Relaxed crystal structures

BeGa2O4 (Pm), relaxed in r2SCAN:
{"group": "Pm", "cell": {"a": 7.666, "b": 3.016, "c": 7.815, "beta": 119.74}, "sites": [["Be", "1a", 0.766, 0, 0.174], ["Be", "1a", 0.4184, 0, 0.232], ["Ga", "1a", 0.8278, 0, 0.5587], ["Ga", "1b", 0.2551, 0.5, 0.8453], ["Ga", "1b", 0.6263, 0.5, 0.7915], ["Ga", "1b", 0.1768, 0.5, 0.3861], ["O", "1a", 0.0187, 0, 0.3289], ["O", "1a", 0.3018, 0, 0.9872], ["O", "1a", 0.6987, 0, 0.7082], ["O", "1b", 0.9827, 0.5, 0.6575], ["O", "1b", 0.7156, 0.5, 0.0524], ["O", "1b", 0.3537, 0.5, 0.2945], ["O", "1a", 0.655, 0, 0.3029], ["O", "1b", 0.3479, 0.5, 0.6671]]}

GaAl2BO6 (Pmn21), relaxed in r2SCAN:
{"group": "Pmn2_1", "cell": {"a": 8.147, "b": 4.93, "c": 4.342}, "sites": [["Ga", "2a", 0, 0.2453, 0], ["Al", "4b", 0.195, 0.7673, 0.0347], ["B", "2a", 0, 0.5903, 0.446], ["O", "2a", 0, 0.5926, 0.7761], ["O", "2a", 0, 0.8444, 0.2686], ["O", "4b", 0.1474, 0.4386, 0.3106], ["O", "4b", 0.1731, 0.0754, 0.8143]]}

Be2GaAlO5 (C2), relaxed in r2SCAN:
{"group": "C2", "cell": {"a": 4.923, "b": 13.49, "c": 4.506, "beta": 90.1}, "sites": [["Ga", "2a", 0, 0.59, 0], ["Al", "2a", 0, 0.2135, 0], ["Ga", "2b", 0, 0.7813, 0.5], ["Al", "2b", 0, 0.4024, 0.5], ["Be", "4c", 0.824, 0.0936, 0.3969], ["Be", "4c", 0.3235, 0.4026, 0.107], ["O", "4c", 0.3318, 0.9963, 0.7388], ["O", "4c", 0.8587, 0.1076, 0.7423], ["O", "4c", 0.3174, 0.1881, 0.7618], ["O", "4c", 0.8339, 0.3095, 0.7449], ["O", "4c", 0.3525, 0.3925, 0.7594]]}

GaAl(BO3)2 (C2), relaxed in r2SCAN:
{"group": "C2", "cell": {"a": 9.679, "b": 4.517, "c": 7.83, "beta": 105.67}, "sites": [["Ga", "4c", 0.3755, 0, 0.1273], ["Al", "4c", 0.3744, 0.4985, 0.623], ["B", "2a", 0, -0.0004, 0], ["B", "2b", 0, 0.4981, 0.5], ["B", "4c", 0.7488, -0.0011, 0.2531], ["O", "2a", 0, 0.3032, 0], ["O", "4c", -0.0045, 0.8508, 0.8447], ["O", "2b", 0, 0.8041, 0.5], ["O", "4c", 0.0044, 0.3422, 0.3508], ["O", "4c", 0.7471, 0.6941, 0.2546], ["O", "4c", 0.7505, 0.1553, 0.4048], ["O", "4c", 0.7509, 0.1466, 0.1003]]}
